Relaxed structures: Pnma SrH2(100) on F-43m GaAs(110)

3 cells of SrH2(100) on 4 of GaAs(110), with [010] along [1-10]; the film is strained by +4.3% and +3.4% in the plane and −1.8% along its normal. The learned potential PET-MAD placed the film on the substrate, for up to three pairs of terminations. DFT then relaxed up to 6 Å on each side of the interface, with the rest of the substrate held and the rest of the film rigid, and the same atoms of each slab alone.

The interface (48 As, 48 Ga, 72 H and 36 Sr atoms), relaxed in r2SCAN+rVV10:
204
Lattice="3.9949 0 0 0 22.5988 0 0 0 56" pbc="T T F"
As 3.987 1.229 7.343
As 3.987 6.878 7.343
As 3.987 12.528 7.343
As 3.987 18.178 7.343
Ga 1.99 2.421 8.012
Ga 1.99 8.071 8.012
Ga 1.99 13.72 8.012
Ga 1.99 19.37 8.012
Ga 3.994 0.015 9.496
Ga 3.994 5.665 9.496
Ga 3.994 11.314 9.496
Ga 3.994 16.964 9.496
As 1.995 4.246 9.596
As 1.995 9.896 9.596
As 1.995 15.546 9.596
As 1.995 21.195 9.596
As 3.994 1.387 11.562
Ga 1.997 2.811 11.594
As 3.994 7.037 11.562
Ga 1.997 8.46 11.594
As 3.994 12.687 11.562
Ga 1.997 14.11 11.594
As 3.994 18.336 11.562
Ga 1.997 19.76 11.594
Ga 0 0 13.576
As 1.998 4.237 13.576
Ga 0 5.65 13.576
As 1.998 9.887 13.576
Ga 0 11.299 13.576
As 1.998 15.537 13.576
Ga 0 16.949 13.576
As 1.998 21.186 13.576
As 0 1.412 15.573
Ga 1.998 2.825 15.573
As 0 7.062 15.573
Ga 1.998 8.475 15.573
As 0 12.712 15.573
Ga 1.998 14.124 15.573
As 0 18.361 15.573
Ga 1.998 19.774 15.573
Ga 0 0 17.57
As 1.998 4.237 17.57
Ga 0 5.65 17.57
As 1.998 9.887 17.57
Ga 0 11.299 17.57
As 1.998 15.537 17.57
Ga 0 16.949 17.57
As 1.998 21.186 17.57
As 0 1.412 19.568
Ga 1.998 2.825 19.568
As 0 7.062 19.568
Ga 1.998 8.475 19.568
As 0 12.712 19.568
Ga 1.998 14.124 19.568
As 0 18.361 19.568
Ga 1.998 19.774 19.568
Ga 0 0 21.566
As 1.998 4.237 21.566
Ga 0 5.65 21.566
As 1.998 9.887 21.566
Ga 0 11.299 21.566
As 1.998 15.537 21.566
Ga 0 16.949 21.566
As 1.998 21.186 21.566
As 0 1.412 23.563
Ga 1.998 2.825 23.563
As 0 7.062 23.563
Ga 1.998 8.475 23.563
As 0 12.712 23.563
Ga 1.998 14.124 23.563
As 0 18.361 23.563
Ga 1.998 19.774 23.563
As 1.97 4.23 25.546
Ga 3.966 5.622 25.509
As 1.981 9.912 25.544
Ga 3.975 22.594 25.549
Ga 3.992 11.335 25.589
As 2.05 15.513 25.601
Ga 0.056 16.932 25.555
As 1.993 21.178 25.579
As 3.903 7.043 27.445
As 3.89 1.467 27.518
Ga 1.933 8.454 27.498
As 0.119 18.356 27.538
Ga 1.852 2.886 27.581
As 0.08 12.712 27.631
Ga 2.116 19.775 27.595
Ga 2.092 14.146 27.669
Ga 3.556 5.605 29.355
Ga 0.048 11.044 29.436
Ga 0.174 22.55 29.369
Ga 0.219 16.911 29.495
As 2.025 9.615 29.583
As 2.173 21.112 29.644
As 1.571 4.18 29.666
As 2.208 15.459 29.779
H 3.415 6.649 30.61
H 0.259 18.022 30.74
H 0.297 0.796 30.825
H 0.058 11.816 30.886
Sr 2.921 2.543 31.952
Sr 1.228 6.515 32.145
Sr 0.441 13.942 32.203
Sr 0.376 21.021 32.225
Sr 2.366 17.462 32.338
Sr 2.672 10.161 32.481
H 0.693 8.803 32.626
H 0.388 16.27 32.629
H 3.051 4.904 32.704
H 2.458 12.61 32.717
H 2.401 19.911 32.807
H 2.758 0.361 33.299
H 0.898 2.728 33.381
H 2.7 7.71 33.746
H 2.44 15.294 33.689
H 0.442 18.559 33.829
H 0.609 10.989 33.944
H 0.789 6.059 34.534
H 0.516 13.686 34.627
H 0.597 21.223 34.616
Sr 2.78 4.899 35.138
Sr 0.737 0.97 35.182
Sr 0.65 8.521 35.171
Sr 2.529 12.417 35.176
Sr 0.486 16.017 35.185
Sr 2.561 19.839 35.212
H 2.724 2.409 35.667
H 2.628 9.935 35.672
H 2.516 17.457 35.713
H 2.623 6.939 36.578
H 2.623 14.472 36.578
H 2.623 22.005 36.578
H 0.626 4.296 36.868
H 0.626 11.829 36.868
H 0.626 19.362 36.868
H 0.625 1.313 37.65
H 0.625 8.846 37.65
H 0.625 16.379 37.65
Sr 2.622 2.671 38.231
Sr 2.622 10.204 38.231
Sr 2.622 17.737 38.231
Sr 0.623 6.438 38.318
Sr 0.623 13.971 38.318
Sr 0.623 21.504 38.318
H 2.622 5.079 38.898
H 2.622 12.612 38.898
H 2.622 20.145 38.898
H 2.623 0.528 39.68
H 2.623 8.06 39.68
H 2.623 15.593 39.68
H 0.626 3.169 39.972
H 0.626 10.702 39.972
H 0.626 18.235 39.972
H 0.627 6.152 40.751
H 0.627 13.685 40.751
H 0.627 21.218 40.751
Sr 2.625 4.794 41.333
Sr 2.625 12.327 41.333
Sr 2.625 19.86 41.333
Sr 0.63 1.027 41.421
Sr 0.63 8.56 41.421
Sr 0.63 16.093 41.421
H 2.625 2.386 42.003
H 2.625 9.919 42.003
H 2.625 17.452 42.003
H 2.623 6.939 42.782
H 2.623 14.472 42.782
H 2.623 22.005 42.782
H 0.626 4.296 43.072
H 0.626 11.829 43.072
H 0.626 19.362 43.072
H 0.625 1.305 43.833
H 0.625 8.838 43.833
H 0.625 16.371 43.833
Sr 2.624 2.636 44.474
Sr 0.625 6.445 44.508
Sr 2.624 10.169 44.474
Sr 0.625 13.978 44.508
Sr 2.624 17.701 44.474
Sr 0.625 21.511 44.508
H 2.623 5.064 45.063
H 2.623 12.597 45.063
H 2.623 20.129 45.063
H 2.621 0.46 45.873
H 2.621 7.993 45.873
H 2.621 15.526 45.873
H 0.63 3.177 46.214
H 0.63 10.71 46.214
H 0.63 18.243 46.214
H 0.63 6.068 46.91
H 0.63 13.601 46.91
H 0.63 21.134 46.91
Sr 2.628 4.87 47.468
Sr 2.628 12.403 47.468
Sr 2.628 19.936 47.468
Sr 0.634 0.918 47.796
Sr 0.634 8.451 47.796
Sr 0.634 15.984 47.796
H 2.629 2.534 48.349
H 2.629 10.067 48.349
H 2.629 17.599 48.349
H 2.632 7.056 48.668
H 2.632 14.588 48.668
H 2.632 22.121 48.668

The strained slab of Pnma SrH2(100) alone (72 H and 36 Sr atoms), relaxed in r2SCAN+rVV10:
108
Lattice="3.9949 0 0 0 22.5988 0 0 0 30.72" pbc="T T F"
H 0.634 4.198 6.537
H 0.634 11.73 6.537
H 0.634 19.264 6.537
H 0.634 1.185 6.843
H 0.634 8.718 6.843
H 0.634 16.251 6.843
Sr 2.631 2.793 7.413
Sr 2.631 10.326 7.413
Sr 2.631 17.859 7.413
Sr 0.633 6.386 7.729
Sr 0.633 13.919 7.729
Sr 0.633 21.452 7.729
H 2.63 5.183 8.269
H 2.63 12.716 8.269
H 2.63 20.249 8.269
H 2.63 0.541 8.959
H 2.63 8.075 8.959
H 2.63 15.607 8.959
H 0.633 3.266 9.303
H 0.633 10.799 9.303
H 0.633 18.332 9.303
H 0.632 6.203 10.125
H 0.632 13.736 10.125
H 0.632 21.269 10.125
Sr 0.632 1.091 10.726
Sr 2.629 4.824 10.693
Sr 0.632 8.624 10.726
Sr 2.629 12.357 10.693
Sr 0.632 16.157 10.726
Sr 2.629 19.89 10.693
H 2.629 2.426 11.335
H 2.629 9.959 11.335
H 2.629 17.492 11.335
H 2.63 6.96 12.112
H 2.63 14.493 12.112
H 2.63 22.026 12.112
H 0.633 4.318 12.402
H 0.633 11.851 12.402
H 0.633 19.384 12.402
H 0.631 1.335 13.184
H 0.631 8.868 13.184
H 0.631 16.401 13.184
Sr 2.629 2.693 13.765
Sr 2.629 10.226 13.765
Sr 2.629 17.759 13.765
Sr 0.629 6.46 13.852
Sr 0.629 13.993 13.852
Sr 0.629 21.526 13.852
H 2.629 5.101 14.432
H 2.629 12.634 14.432
H 2.629 20.167 14.432
H 2.63 0.549 15.214
H 2.63 8.082 15.214
H 2.63 15.615 15.214
H 0.632 3.191 15.506
H 0.632 10.724 15.506
H 0.632 18.257 15.506
H 0.634 6.174 16.285
H 0.634 13.707 16.285
H 0.634 21.239 16.285
Sr 2.632 4.816 16.868
Sr 2.632 12.349 16.868
Sr 2.632 19.881 16.868
Sr 0.637 1.049 16.955
Sr 0.637 8.582 16.955
Sr 0.637 16.115 16.955
H 2.631 2.407 17.537
H 2.631 9.94 17.537
H 2.631 17.473 17.537
H 2.63 6.96 18.316
H 2.63 14.493 18.316
H 2.63 22.026 18.316
H 0.633 4.318 18.606
H 0.633 11.851 18.606
H 0.633 19.384 18.606
H 0.632 1.327 19.367
H 0.632 8.86 19.367
H 0.632 16.393 19.367
Sr 2.631 2.657 20.008
Sr 0.631 6.467 20.042
Sr 2.631 10.19 20.008
Sr 0.631 14 20.042
Sr 2.631 17.723 20.008
Sr 0.631 21.532 20.042
H 2.629 5.085 20.597
H 2.629 12.618 20.597
H 2.629 20.151 20.597
H 2.628 0.481 21.407
H 2.628 8.014 21.407
H 2.628 15.547 21.407
H 0.637 3.199 21.748
H 0.637 10.732 21.748
H 0.637 18.265 21.748
H 0.636 6.09 22.444
H 0.636 13.623 22.444
H 0.636 21.156 22.444
Sr 2.635 4.891 23.002
Sr 2.635 12.424 23.002
Sr 2.635 19.957 23.002
Sr 0.641 0.94 23.331
Sr 0.641 8.473 23.331
Sr 0.641 16.006 23.331
H 2.635 2.555 23.883
H 2.635 10.088 23.883
H 2.635 17.621 23.883
H 2.638 7.077 24.202
H 2.638 14.61 24.202
H 2.638 22.143 24.202
